Relaxed crystal structures

Li2FeF6 (P42/mnm), relaxed in r2SCAN:
{"group": "P4_2/mnm", "cell": {"a": 4.671, "c": 8.602}, "sites": [["Li", "4e", 0, 0, 0.3464], ["Fe", "2a", 0, 0, 0], ["F", "4f", 0.2935, 0.2935, 0], ["F", "8j", 0.315, 0.315, 0.3481]]}

Li2MoF6 (P42/mnm), relaxed in r2SCAN:
{"group": "P4_2/mnm", "cell": {"a": 4.676, "c": 9.099}, "sites": [["Li", "4e", 0, 0, 0.3346], ["Mo", "2a", 0, 0, 0], ["F", "4f", 0.294, 0.294, 0], ["F", "8j", 0.2996, 0.2996, 0.3393]]}

Li2TcF6 (P42/mnm), relaxed in r2SCAN:
{"group": "P4_2/mnm", "cell": {"a": 4.657, "c": 9.064}, "sites": [["Li", "4e", 0, 0, 0.3378], ["Tc", "2a", 0, 0, 0], ["F", "4f", 0.2955, 0.2955, 0], ["F", "8j", 0.3041, 0.3041, 0.3397]]}

Mn3O2F4 (P42/mnm), relaxed in r2SCAN:
{"group": "P4_2/mnm", "cell": {"a": 4.787, "c": 9.176}, "sites": [["Mn", "2a", 0, 0, 0], ["Mn", "4e", 0, 0, 0.3513], ["O", "4f", 0.3147, 0.3147, 0], ["F", "8j", 0.3141, 0.3141, 0.3133]]}

MnGa2O2F4 (P42/mnm), relaxed in r2SCAN:
{"group": "P4_2/mnm", "cell": {"a": 4.626, "c": 9.352}, "sites": [["Mn", "2a", 0, 0, 0], ["Ga", "4e", 0, 0, 0.3522], ["O", "4f", 0.3068, 0.3068, 0], ["F", "8j", 0.3002, 0.3002, 0.3087]]}
